Relaxed point defects in In3GaO6 (Pna21)

Each is one defect in a periodic cell, named by the atoms that it adds and removes. Nearby atoms may have rearranged, and its site needn't be the most stable one. Unless it was free, the lattice is the bulk crystal's, which may come from another functional.

One interstitial In atom (Ga8In25O48, charge +3), loosely relaxed in r2SCAN:
81
Lattice="5.491 9.3033 0 5.491 -9.3033 0 5.491 0 -9.9673" pbc="T T T"
In 9.218 4.273 -9.956
In 6.445 0.355 -9.611
O 8.422 -3.016 -8.764
O 13.899 -2.969 -8.761
O 11.152 -1.641 -8.825
O 13.724 0.02 -8.771
O 10.968 -4.62 -8.665
O 8.121 2.853 -8.654
O 10.923 4.661 -8.682
O 11.094 7.694 -8.713
O 10.833 -7.538 -8.576
O 8.263 -0.043 -8.594
O 13.641 3.002 -8.557
O 10.952 1.65 -8.514
Ga 9.093 -7.795 -8
Ga 9.188 1.464 -7.973
Ga 6.412 3.194 -8.018
Ga 11.886 3.199 -8.004
In 12.793 -1.45 -7.486
In 10.08 -3.284 -7.198
In 7.346 -1.54 -7.209
In 9.988 6.035 -7.183
O 6.322 -3.061 -6.253
O 11.976 -3.034 -6.176
O 9.154 -1.725 -6.235
O 6.364 -0.007 -6.199
O 6.34 3.112 -6.151
O 9.076 4.443 -6.234
O 9.108 -7.929 -6.143
O 9.073 -4.713 -6.075
O 9.175 1.414 -6.1
O 11.882 3.156 -6.121
O 8.99 7.654 -6.132
O 11.929 -0.25 -5.943
In 12.74 1.478 -5.096
In 7.37 4.663 -5.079
In 9.958 -6.181 -4.996
In 7.357 -4.307 -4.988
In 4.701 -0.335 -5.034
In 9.99 -0.333 -5.033
In 7.252 1.397 -5.032
In 10.045 3.131 -4.985
In 7.405 7.519 -4.614
O 5.299 1.495 -3.874
O 8.089 -6.35 -3.763
O 10.888 1.382 -3.762
O 8.111 2.928 -3.815
O 5.622 -4.734 -3.704
O 8.285 -0.024 -3.682
O 5.58 4.625 -3.71
O 8.397 5.978 -3.703
O 8.362 -2.998 -3.562
O 5.58 -1.729 -3.605
O 2.607 -0.017 -3.627
O 11.066 -1.572 -3.485
Ga 4.613 -3.256 -3.045
Ga 10.121 -3.205 -3.003
Ga 7.344 -1.517 -3.025
Ga 11.96 -0.222 -2.346
In 3.739 1.38 -2.264
In 6.522 -6.073 -2.197
In 9.172 1.428 -2.227
In 6.486 3.311 -2.183
O 4.643 -6.261 -1.361
O 1.725 1.346 -1.44
O 7.366 1.654 -1.307
O 4.619 2.996 -1.333
O 4.646 -3.231 -1.175
O 7.42 -1.435 -1.158
O 10.367 -0.022 -1.195
O 4.685 -0.036 -1.119
O 7.463 4.701 -1.056
O 4.651 6.084 -1.142
O 7.481 -4.69 -1.04
O 1.777 -1.333 -1.009
In 6.515 -3.171 -0.107
In 3.73 -1.505 -0.103
In 9.307 -1.483 -0.108
In 6.396 0.372 -0.054
In 3.701 -5.01 -0.01
In 6.522 6.17 -0.027

O in place of one Ga atom (Ga7In24O49, charge +1, atomic moments summing to 1.7 μB), loosely relaxed in r2SCAN:
80
Lattice="5.491 9.3033 0 5.491 -9.3033 0 5.491 0 -9.9673" pbc="T T T"
In 14.766 -1.508 -9.964
In 9.108 -5.169 -9.916
In 9.207 -1.342 -9.889
In 6.399 0.431 -9.925
In 9.204 4.311 -9.942
In 12.023 6.132 -9.922
O 11.133 -1.622 -8.865
O 8.451 -3.025 -8.803
O 13.892 -3.033 -8.757
O 10.87 -4.628 -8.743
O 13.648 -0.038 -8.683
O 11.139 7.63 -8.669
O 10.83 -7.572 -8.581
O 8.141 0.07 -8.632
O 10.844 1.675 -8.604
O 8.114 3.004 -8.563
O 10.928 4.666 -8.588
O 13.591 2.893 -8.528
Ga 9.102 -7.883 -7.968
Ga 11.837 3.13 -7.967
Ga 6.35 3.205 -8.024
Ga 9.11 1.54 -7.948
In 9.954 -3.265 -7.199
In 12.745 -1.418 -7.203
In 7.24 -1.333 -7.147
In 10.028 6.084 -7.141
O 11.827 -3.063 -6.341
O 9.12 -1.574 -6.333
O 6.25 0.161 -6.168
O 6.319 3.222 -6.162
O 9.062 7.67 -6.23
O 9.086 -7.886 -6.117
O 8.999 -4.691 -6.061
O 6.325 -2.877 -6.063
O 11.798 0.034 -6.108
O 9.108 1.495 -6.099
O 11.848 3.176 -6.129
O 9.062 4.656 -6.014
In 7.268 4.911 -5.081
In 9.967 -6.16 -5.015
In 4.564 -0.305 -5.027
In 10.09 -0.331 -5.002
In 7.25 1.481 -4.991
In 12.707 1.49 -4.998
In 7.321 -4.303 -4.92
In 10.019 3.207 -4.918
O 5.806 -1.6 -3.812
O 10.815 1.491 -3.81
O 5.374 1.607 -3.802
O 8.058 3.072 -3.817
O 8.212 -6.399 -3.747
O 5.762 -4.877 -3.714
O 2.844 -0.029 -3.669
O 8.369 0.007 -3.696
O 5.614 4.651 -3.701
O 8.445 -2.977 -3.576
O 11.145 -1.699 -3.576
O 8.23 6.279 -3.154
Ga 10.176 -3.191 -2.978
Ga 7.485 -1.496 -3.015
O 4.066 -3.158 -2.755
Ga 7.277 8.016 -2.848
In 6.52 -6.042 -2.194
In 3.755 1.444 -2.245
In 9.276 1.37 -2.222
In 6.503 3.24 -2.232
O 4.248 -3.15 -1.401
O 4.654 -6.29 -1.294
O 1.899 1.605 -1.311
O 7.422 1.611 -1.324
O 4.663 3.056 -1.294
O 7.392 -1.464 -1.161
O 4.717 -0.072 -1.164
O 10.209 -0.057 -1.053
O 4.686 6.09 -1.107
O 7.455 -4.603 -1.045
O 1.844 -1.366 -1.011
O 7.414 4.626 -0.993
In 6.545 -3.152 -0.009
In 6.427 0.362 -0.044

O in place of one Ga atom (Ga7In24O49, charge -1), loosely relaxed in r2SCAN:
80
Lattice="5.491 9.3033 0 5.491 -9.3033 0 5.491 0 -9.9673" pbc="T T T"
In 9.164 4.305 -9.953
In 9.223 -1.419 -9.945
In 6.387 0.396 -9.923
In 12.001 6.138 -9.899
O 8.43 -3.032 -8.769
O 13.87 -3.02 -8.764
O 11.161 -1.604 -8.826
O 10.883 -4.62 -8.702
O 13.66 -0.009 -8.664
O 11.126 7.719 -8.748
O 10.849 -7.569 -8.568
O 8.163 0.038 -8.648
O 10.864 1.687 -8.579
O 8.111 2.986 -8.554
O 10.876 4.633 -8.649
O 13.623 2.951 -8.535
Ga 9.116 -7.843 -7.961
Ga 9.116 1.513 -7.968
Ga 6.355 3.213 -7.991
Ga 11.86 3.167 -7.975
In 9.952 -3.279 -7.173
In 12.75 -1.45 -7.216
In 7.241 -1.346 -7.163
In 9.988 6.059 -7.174
O 6.438 -3.119 -6.489
O 11.83 -3.074 -6.287
O 9.117 -1.582 -6.306
O 6.246 0.16 -6.2
O 9.065 7.638 -6.211
O 9.111 -7.895 -6.105
O 11.806 -0.001 -6.093
O 9.105 1.482 -6.113
O 11.861 3.147 -6.137
O 6.318 3.232 -6.127
O 8.998 -4.658 -5.976
O 9.038 4.621 -6.04
In 9.955 -6.154 -4.98
In 4.625 -0.396 -4.952
In 10.09 -0.335 -4.982
In 7.24 1.485 -5.008
In 12.73 1.463 -5.009
In 7.31 4.946 -4.991
In 7.26 -4.161 -4.929
In 10.033 3.193 -4.942
O 5.869 -1.657 -3.925
O 10.821 1.498 -3.816
O 5.393 1.636 -3.773
O 8.071 3.056 -3.797
O 8.205 -6.443 -3.717
O 5.764 -4.894 -3.75
O 2.841 -0.045 -3.669
O 8.362 0.04 -3.696
O 5.607 4.658 -3.668
O 11.14 -1.695 -3.568
O 8.43 -2.938 -3.546
O 8.264 6.265 -3.182
Ga 10.154 -3.174 -2.973
Ga 7.387 -1.45 -3.038
Ga 7.327 7.924 -2.877
O 4.121 -2.828 -2.717
In 6.51 -6.055 -2.224
In 3.727 1.422 -2.238
In 9.254 1.388 -2.227
In 6.476 3.223 -2.216
O 4.664 -6.315 -1.275
O 1.876 1.601 -1.293
O 7.413 1.62 -1.287
O 4.627 3.044 -1.293
O 4.389 -3.195 -1.156
O 7.382 -1.439 -1.156
O 4.697 -0.019 -1.097
O 10.189 -0.048 -1.078
O 4.661 6.095 -1.105
O 7.43 -4.616 -1.048
O 1.847 -1.393 -1.032
O 7.363 4.627 -0.986
In 6.454 -3.133 -0.102
In 3.64 -5.074 -0.018
In 9.248 -1.495 -0.014
In 6.421 0.36 -0.008

O in place of one Ga atom (Ga7In24O49, charge -3), loosely relaxed in r2SCAN:
80
Lattice="5.491 9.3033 0 5.491 -9.3033 0 5.491 0 -9.9673" pbc="T T T"
In 14.783 -1.478 -9.958
In 11.956 0.366 -9.965
In 9.232 4.301 -9.94
O 13.927 -3.032 -8.758
O 11.228 -1.533 -8.752
O 11.185 7.748 -8.805
O 8.338 -2.904 -8.659
O 8.222 0.033 -8.662
O 13.707 0.023 -8.668
O 10.953 -4.671 -8.593
O 10.929 1.73 -8.58
O 8.173 2.965 -8.554
O 10.913 4.68 -8.61
O 10.933 -7.619 -8.548
O 13.723 2.979 -8.52
Ga 9.18 -7.832 -7.964
Ga 9.182 1.488 -7.976
Ga 6.425 3.171 -7.962
Ga 11.947 3.211 -8.017
In 9.979 -3.256 -7.192
In 7.284 -1.383 -7.215
In 12.762 -1.42 -7.198
In 9.992 6.014 -7.133
O 9.148 7.734 -6.362
O 11.836 -3.059 -6.302
O 6.364 -3.014 -6.302
O 9.122 -1.602 -6.258
O 11.88 3.17 -6.161
O 9.124 -7.888 -6.109
O 11.816 0.024 -6.079
O 6.28 0.068 -6.139
O 9.118 1.458 -6.118
O 6.352 3.183 -6.104
O 8.988 4.542 -6.11
O 9.007 -4.66 -6.025
In 9.958 -6.168 -5.011
In 10.093 -0.333 -4.97
In 7.238 1.441 -4.983
In 12.738 1.483 -4.994
In 10.028 3.197 -4.964
In 7.284 4.96 -4.974
In 7.294 -4.234 -4.935
In 4.62 -0.458 -4.914
O 8.364 6.577 -4.03
O 5.739 -4.87 -3.754
O 10.813 1.514 -3.828
O 5.388 1.643 -3.777
O 8.081 3.016 -3.801
O 8.191 -6.376 -3.744
O 2.819 0.017 -3.666
O 8.367 0.012 -3.677
O 5.476 4.606 -3.722
O 11.07 -1.653 -3.555
O 5.696 -1.498 -3.559
O 8.381 -2.949 -3.528
Ga 10.141 -3.173 -2.999
Ga 7.357 -1.452 -2.99
Ga 7.36 7.807 -2.996
O 7.731 5.796 -2.809
In 6.522 -5.994 -2.209
In 3.756 1.43 -2.249
In 9.263 1.388 -2.23
In 6.517 3.283 -2.242
O 4.688 -6.329 -1.279
O 7.4 1.606 -1.342
O 1.912 1.664 -1.297
O 4.665 3.064 -1.317
O 1.92 -1.36 -1.115
O 7.443 -1.426 -1.105
O 10.221 -0.023 -1.066
O 4.696 6.105 -1.124
O 7.502 -4.616 -1.021
O 4.691 0.065 -1.006
O 4.621 -3.241 -0.857
O 7.304 4.45 -0.721
In 3.814 -1.497 -0.052
In 3.759 -4.987 -0.048
In 6.511 -3.141 -0.028
In 0.979 0.383 0
In 6.565 6.197 -0.029

O in place of one Ga atom (Ga7In24O49, charge -2, atomic moments summing to 0.9 μB), loosely relaxed in r2SCAN:
80
Lattice="5.491 9.3033 0 5.491 -9.3033 0 5.491 0 -9.9673" pbc="T T T"
In 11.996 -3.155 -9.966
In 14.759 -1.484 -9.963
In 11.922 0.348 -9.955
In 6.434 0.358 -9.925
In 9.214 4.272 -9.937
In 12.026 6.139 -9.912
O 11.218 -1.518 -8.76
O 11.148 7.737 -8.783
O 13.905 -3.022 -8.737
O 8.353 -2.937 -8.681
O 8.219 0.015 -8.683
O 13.696 0.017 -8.658
O 10.883 -7.607 -8.573
O 10.914 -4.666 -8.571
O 10.892 1.701 -8.579
O 13.664 2.997 -8.562
O 10.912 4.639 -8.65
O 8.143 2.96 -8.53
Ga 9.136 -7.81 -7.975
Ga 9.149 1.477 -7.97
Ga 6.38 3.162 -7.977
Ga 11.904 3.174 -7.979
In 9.929 -3.277 -7.16
In 7.264 -1.354 -7.214
In 12.742 -1.407 -7.191
In 9.971 6.047 -7.165
O 6.392 -3.079 -6.471
O 11.803 -3.043 -6.288
O 9.08 -1.608 -6.237
O 6.252 0.143 -6.221
O 9.082 7.675 -6.248
O 9.099 -7.859 -6.118
O 9.1 1.465 -6.111
O 11.85 3.141 -6.149
O 6.299 3.18 -6.112
O 9.027 4.591 -6.064
O 11.799 0.013 -6.049
O 8.964 -4.626 -5.919
In 7.239 4.878 -5.077
In 9.92 -6.158 -4.967
In 10.056 -0.313 -4.977
In 7.232 1.448 -4.99
In 12.724 1.501 -5.003
In 7.231 -4.039 -4.893
In 4.64 -0.418 -4.942
In 10.035 3.205 -4.932
O 5.9 -1.676 -3.925
O 10.804 1.501 -3.816
O 5.38 1.591 -3.796
O 8.056 3.061 -3.816
O 8.229 -6.48 -3.667
O 5.802 -4.916 -3.744
O 2.818 -0.037 -3.692
O 8.339 0.052 -3.661
O 5.547 4.634 -3.662
O 7.91 6.333 -3.575
O 8.391 -2.94 -3.465
O 10.994 -1.632 -3.52
O 3.744 -2.908 -3.224
Ga 7.369 -1.431 -2.972
Ga 10.127 -3.189 -2.949
Ga 7.212 7.997 -2.929
In 6.539 -6.033 -2.188
In 3.743 1.405 -2.239
In 9.266 1.38 -2.204
In 6.509 3.245 -2.213
O 4.688 -6.333 -1.274
O 1.893 1.589 -1.289
O 7.409 1.611 -1.294
O 4.671 3.019 -1.286
O 1.879 -1.428 -1.099
O 7.413 -1.424 -1.107
O 10.223 -0.053 -1.075
O 4.722 -0.024 -1.111
O 4.678 6.083 -1.083
O 7.483 -4.646 -0.986
O 7.429 4.669 -1.03
O 4.644 -3.257 -0.87
In 3.741 -4.983 -0.057
In 3.802 -1.524 -0.076

O in place of one In atom (Ga8In23O49, charge +1), loosely relaxed in r2SCAN:
80
Lattice="5.491 9.3033 0 5.491 -9.3033 0 5.491 0 -9.9673" pbc="T T T"
In 9.203 -5.004 -9.92
In 9.151 4.389 -9.867
In 11.833 0.287 -9.804
O 8.403 -3.138 -8.881
O 13.915 -3.022 -8.792
O 11.13 -1.625 -8.765
O 11.163 7.759 -8.848
O 10.956 -4.644 -8.651
O 8.176 -0.013 -8.7
O 13.629 0.013 -8.669
O 10.912 4.655 -8.678
O 10.897 -7.597 -8.555
O 13.607 2.919 -8.636
O 10.863 1.712 -8.534
O 8.161 2.982 -8.531
Ga 9.138 -7.83 -7.984
Ga 9.107 1.455 -7.965
Ga 11.887 3.188 -7.976
Ga 6.397 3.177 -7.936
In 7.229 -1.357 -7.219
In 9.96 6.045 -7.155
In 10.021 -3.281 -7.15
In 12.729 -1.436 -7.141
O 6.357 -3.034 -6.373
O 9.075 -1.646 -6.307
O 9.122 7.734 -6.333
O 11.875 -3.089 -6.249
O 9.072 -7.844 -6.136
O 8.978 -4.738 -6.127
O 6.32 0.047 -6.054
O 11.746 0.022 -6.073
O 9.087 1.395 -6.111
O 6.346 3.188 -6.077
O 11.859 3.224 -6.123
O 8.997 4.642 -6.022
In 9.97 -6.118 -4.958
In 7.312 -4.243 -5.01
In 10.025 -0.367 -4.982
In 4.574 -0.337 -5.006
In 12.718 1.479 -5.021
In 9.99 3.151 -5.049
In 7.201 1.503 -4.934
In 7.277 4.913 -4.839
O 5.228 1.469 -3.857
O 10.891 1.639 -3.777
O 8.236 2.956 -3.811
O 5.449 4.675 -3.759
O 8.128 -6.325 -3.736
O 5.606 -4.647 -3.698
O 2.774 -0.043 -3.711
O 8.307 -2.94 -3.565
O 5.58 -1.691 -3.574
O 8.286 0.035 -3.61
O 11.033 -1.662 -3.54
O 8.329 6.3 -3.523
Ga 4.616 -3.196 -3.02
Ga 10.075 -3.2 -3.021
Ga 7.326 -1.46 -2.986
Ga 7.32 7.799 -3.041
In 3.768 1.333 -2.324
In 9.196 1.577 -2.337
In 6.519 -6.063 -2.243
O 6.397 3.05 -1.651
O 4.662 -6.22 -1.295
O 1.864 -1.452 -1.16
O 2.046 1.695 -1.234
O 7.122 1.913 -1.25
O 5.093 2.949 -1.166
O 7.505 -4.629 -1.084
O 4.643 -3.227 -1.14
O 7.353 -1.366 -1.109
O 4.704 0.003 -1.052
O 4.62 6.087 -1.125
O 10.072 0.161 -1.05
O 7.335 4.507 -1.042
In 3.735 -1.504 -0.051
In 6.515 -3.165 -0.025
In 9.257 -1.426 -0.041
In 0.921 0.404 -0.047
In 6.482 6.147 -0.033

O in place of one In atom (Ga8In23O49, charge -1), loosely relaxed in r2SCAN:
80
Lattice="5.491 9.3033 0 5.491 -9.3033 0 5.491 0 -9.9673" pbc="T T T"
In 9.292 -1.498 -9.952
In 9.2 -4.975 -9.931
In 12.131 -3.147 -9.913
In 6.292 0.191 -9.867
In 11.94 0.453 -9.882
In 9.171 4.361 -9.922
O 8.483 -3.069 -8.759
O 11.216 -1.591 -8.814
O 13.846 -3.224 -8.669
O 5.816 -1.599 -8.7
O 8.216 -0.012 -8.664
O 10.937 -4.668 -8.64
O 8.113 2.935 -8.58
O 10.961 4.669 -8.632
O 10.857 -7.659 -8.544
O 13.505 0.126 -8.533
O 10.872 1.739 -8.502
O 13.646 3.017 -8.516
Ga 9.089 -7.823 -7.961
Ga 9.113 1.481 -7.984
Ga 6.375 3.142 -7.994
Ga 11.891 3.21 -7.945
In 10.003 6.138 -7.275
In 10.016 -3.283 -7.169
In 7.293 -1.42 -7.162
In 12.802 -1.406 -7.248
O 9.131 -1.626 -6.267
O 6.34 -3.036 -6.241
O 11.831 -2.975 -6.241
O 9.101 7.686 -6.226
O 9.106 -7.844 -6.081
O 9.083 1.455 -6.114
O 6.341 3.216 -6.123
O 11.859 3.201 -6.077
O 9.023 -4.682 -6.014
O 6.317 0.012 -6.018
O 11.814 -0.007 -6.012
O 9.079 4.669 -6.047
In 9.961 -6.146 -4.966
In 4.572 -0.335 -4.962
In 10.077 -0.346 -4.976
In 7.202 1.526 -5.001
In 12.722 1.474 -4.976
In 9.973 3.177 -5.014
In 7.337 5.029 -5.006
In 7.284 -4.317 -4.949
O 5.296 1.599 -3.774
O 10.776 1.608 -3.779
O 8.072 3.047 -3.773
O 8.042 -6.291 -3.735
O 8.308 0.031 -3.717
O 5.574 4.651 -3.725
O 5.552 -4.681 -3.636
O 8.348 -2.967 -3.57
O 2.827 -0.015 -3.647
O 5.607 -1.687 -3.54
O 11.07 -1.652 -3.493
O 8.355 6.329 -3.534
Ga 7.379 -1.455 -3.114
Ga 4.624 -3.188 -2.964
Ga 10.104 -3.178 -2.967
Ga 7.358 7.815 -2.98
In 9.095 1.536 -2.299
In 6.472 -6.104 -2.15
In 3.685 1.332 -2.133
In 6.365 3.361 -2.137
O 1.73 1.429 -1.304
O 7.285 1.69 -1.33
O 4.637 -6.342 -1.217
O 7.588 -1.277 -1.198
O 4.549 2.946 -1.219
O 4.813 5.745 -1.207
O 7.438 -4.623 -1.097
O 4.736 -3.197 -1.105
O 1.89 -1.447 -1.112
O 9.145 -1.32 -1.131
O 4.781 -0.072 -1.068
O 7.501 4.707 -1.06
O 9.731 -0.02 -0.934
In 6.477 6.153 -0.006

O in place of one In atom (Ga8In23O49, charge -3), loosely relaxed in r2SCAN:
80
Lattice="5.491 9.3033 0 5.491 -9.3033 0 5.491 0 -9.9673" pbc="T T T"
In 9.191 -4.955 -9.914
In 9.266 -1.543 -9.938
In 6.314 0.213 -9.892
In 9.119 4.27 -9.885
O 8.44 -3.057 -8.716
O 11.122 -1.669 -8.711
O 5.813 -1.574 -8.67
O 8.393 6.04 -8.717
O 10.927 -4.68 -8.648
O 8.2 -0.018 -8.641
O 13.493 0.135 -8.595
O 10.941 4.655 -8.616
O 10.832 -7.662 -8.546
O 10.892 1.681 -8.475
O 8.099 2.905 -8.51
O 13.633 3.027 -8.51
Ga 9.061 -7.824 -7.968
Ga 9.128 1.45 -7.965
Ga 6.345 3.141 -7.979
Ga 11.872 3.193 -7.946
In 12.768 -1.361 -7.262
In 9.975 6.136 -7.275
In 10.045 -3.239 -7.195
In 7.291 -1.428 -7.147
O 11.901 -3.022 -6.323
O 9.1 7.751 -6.294
O 6.308 -3.028 -6.229
O 9.122 -1.622 -6.229
O 9.085 -7.811 -6.092
O 9.078 1.455 -6.089
O 6.318 3.204 -6.111
O 11.842 3.23 -6.071
O 9.016 -4.641 -6.026
O 6.324 0.045 -6.027
O 11.789 0.031 -6.03
O 9.06 4.707 -6.007
In 4.572 -0.32 -4.975
In 10.06 -0.318 -4.953
In 12.706 1.509 -4.986
In 9.949 3.201 -4.986
In 7.298 5.041 -4.956
In 9.958 -6.094 -4.948
In 7.302 -4.25 -4.919
In 7.192 1.535 -4.945
O 5.251 1.584 -3.789
O 10.789 1.645 -3.777
O 8.074 3.068 -3.771
O 8.052 -6.271 -3.728
O 11.183 -1.73 -3.727
O 2.8 0.008 -3.678
O 8.278 0.023 -3.673
O 5.551 4.688 -3.724
O 5.56 -4.658 -3.623
O 5.582 -1.687 -3.603
O 8.323 -2.917 -3.512
O 8.369 6.355 -3.545
Ga 4.625 -3.157 -2.956
Ga 7.361 7.833 -2.99
Ga 7.323 -1.44 -2.929
Ga 10.067 -2.943 -2.798
In 6.426 -6.106 -2.157
In 3.66 1.344 -2.164
In 9.089 1.445 -2.218
In 6.274 3.499 -2.042
O 10.294 -0.127 -1.399
O 9.972 -1.586 -1.291
O 1.776 1.514 -1.266
O 7.269 1.768 -1.329
O 4.889 5.356 -1.287
O 4.596 -6.355 -1.209
O 7.405 -4.67 -1.063
O 4.705 -3.229 -1.102
O 1.916 -1.451 -1.131
O 7.16 -1.323 -1.139
O 4.651 -0.076 -1.051
O 4.582 2.783 -1.057
O 7.515 4.797 -1.029
In 6.349 6.226 -0.053
In 6.687 -3.052 -0.026
In 6.422 0.391 -0.038

O in place of one In atom (Ga8In23O49, charge -2, atomic moments summing to 0.9 μB), loosely relaxed in r2SCAN:
80
Lattice="5.491 9.3033 0 5.491 -9.3033 0 5.491 0 -9.9673" pbc="T T T"
In 9.205 -4.954 -9.913
In 9.281 -1.527 -9.942
In 9.136 4.34 -9.911
In 6.387 0.235 -9.815
O 8.452 -3.07 -8.735
O 11.123 -1.691 -8.693
O 5.828 -1.574 -8.688
O 8.382 6.047 -8.706
O 10.939 -4.672 -8.636
O 8.235 -0.03 -8.616
O 13.487 0.128 -8.555
O 8.117 2.906 -8.55
O 10.959 4.648 -8.641
O 10.853 -7.644 -8.534
O 10.895 1.699 -8.529
O 13.657 3.018 -8.521
Ga 9.082 -7.832 -7.973
Ga 9.149 1.464 -7.974
Ga 6.376 3.154 -7.985
Ga 11.892 3.179 -7.973
In 9.982 6.13 -7.29
In 10.053 -3.249 -7.185
In 12.771 -1.384 -7.237
In 7.293 -1.443 -7.136
O 6.315 -3.058 -6.255
O 9.106 7.721 -6.281
O 11.87 -2.994 -6.232
O 9.117 -1.65 -6.21
O 9.091 -7.844 -6.095
O 9.09 1.445 -6.098
O 6.343 3.202 -6.113
O 11.864 3.198 -6.096
O 9.072 4.671 -6.052
O 9.039 -4.651 -6.008
O 6.311 0.027 -6.046
O 11.776 -0.01 -5.999
In 9.958 -6.15 -4.983
In 4.58 -0.351 -4.961
In 7.199 1.509 -4.983
In 12.712 1.472 -4.992
In 9.981 3.183 -5.035
In 7.337 5.007 -4.984
In 7.298 -4.281 -4.941
In 10.049 -0.347 -4.931
O 8.045 -6.297 -3.751
O 5.27 1.563 -3.798
O 10.783 1.626 -3.781
O 8.081 3.053 -3.786
O 2.802 -0.025 -3.665
O 8.28 0.031 -3.665
O 5.563 4.63 -3.732
O 5.557 -4.676 -3.649
O 5.606 -1.704 -3.591
O 8.328 -2.943 -3.535
O 11.095 -1.7 -3.538
O 8.362 6.323 -3.542
Ga 4.635 -3.177 -2.96
Ga 10.082 -3.177 -2.976
Ga 7.363 7.798 -2.978
Ga 7.354 -1.45 -2.925
In 9.06 1.594 -2.315
In 6.457 -6.107 -2.164
In 3.658 1.338 -2.167
In 6.316 3.43 -2.074
O 1.759 1.48 -1.279
O 7.265 1.73 -1.333
O 4.61 -6.292 -1.247
O 9.689 -1.175 -1.239
O 4.52 2.922 -1.205
O 4.837 5.637 -1.249
O 7.412 -4.653 -1.091
O 4.686 -3.217 -1.102
O 1.882 -1.445 -1.114
O 7.175 -1.368 -1.126
O 10.07 0.103 -1.087
O 4.661 -0.032 -1.017
O 7.503 4.741 -1.04
In 6.668 -3.081 -0.008
In 6.462 0.35 -0.02
In 6.428 6.181 -0.008

Ga in place of one O atom (Ga9In24O47, charge +1), loosely relaxed in r2SCAN:
80
Lattice="5.491 9.3033 0 5.491 -9.3033 0 5.491 0 -9.9673" pbc="T T T"
In 11.92 0.336 -9.961
In 9.224 4.27 -9.958
In 12.114 -3.163 -9.93
In 12.009 6.111 -9.925
In 6.394 0.525 -9.66
O 8.429 -3.101 -8.89
O 5.763 -1.475 -8.859
O 13.989 -3.022 -8.768
O 11.216 -1.529 -8.832
O 8.223 -0.027 -8.683
O 13.774 0.02 -8.718
O 10.95 4.662 -8.682
O 10.962 -4.623 -8.642
O 10.903 1.711 -8.58
O 8.117 2.885 -8.599
O 13.619 3.026 -8.599
O 10.848 -7.474 -8.467
Ga 9.084 -7.762 -7.968
Ga 9.177 1.454 -7.971
Ga 11.877 3.181 -7.966
Ga 6.434 3.272 -7.896
In 9.942 -3.281 -7.23
In 7.199 -1.378 -7.161
In 12.758 -1.356 -7.22
In 9.932 5.988 -7.12
O 6.338 -3.077 -6.358
O 11.788 -2.984 -6.392
O 9.052 -1.642 -6.343
O 11.733 0.097 -6.193
O 9.064 7.648 -6.22
O 9.08 -7.86 -6.119
O 8.987 -4.731 -6.12
O 6.209 0.072 -6.104
O 9.096 1.441 -6.111
O 11.795 3.215 -6.106
O 6.363 3.254 -6.044
O 8.949 4.564 -6.033
In 10.039 -0.369 -5.077
In 12.705 1.488 -5.061
In 9.933 -6.154 -4.992
In 7.322 -4.285 -4.983
In 7.22 1.462 -5
In 7.181 5.111 -5.008
In 4.52 -0.372 -4.926
In 9.953 3.158 -4.935
O 8.074 -6.319 -3.753
O 5.338 1.575 -3.795
O 5.655 -4.708 -3.674
O 2.676 0.04 -3.676
O 8.321 0.008 -3.704
O 10.893 1.478 -3.742
O 8.152 2.878 -3.692
O 8.358 -2.986 -3.572
O 5.704 -1.669 -3.612
O 5.39 4.559 -3.647
O 10.973 -1.549 -3.548
Ga 4.762 -3.161 -2.981
Ga 10.117 -3.154 -2.999
Ga 7.43 -1.47 -3.003
Ga 7.905 6.142 -2.739
Ga 12.058 -0.374 -2.519
In 3.75 1.362 -2.269
In 6.449 3.181 -2.26
In 6.529 -6.103 -2.216
In 9.202 1.392 -2.235
O 1.753 1.23 -1.476
O 1.978 -1.741 -1.443
O 4.707 -6.36 -1.255
O 4.636 2.953 -1.273
O 7.532 4.8 -1.308
O 10.465 -0.075 -1.231
O 7.415 1.655 -1.224
O 4.819 -3.25 -1.056
O 7.501 -1.426 -1.133
O 4.715 -0.045 -1.12
O 4.691 6.089 -1.114
O 7.47 -4.728 -1.009
In 3.805 -1.515 -0.08
In 9.348 -1.454 -0.051
In 3.768 -5.004 -0.031
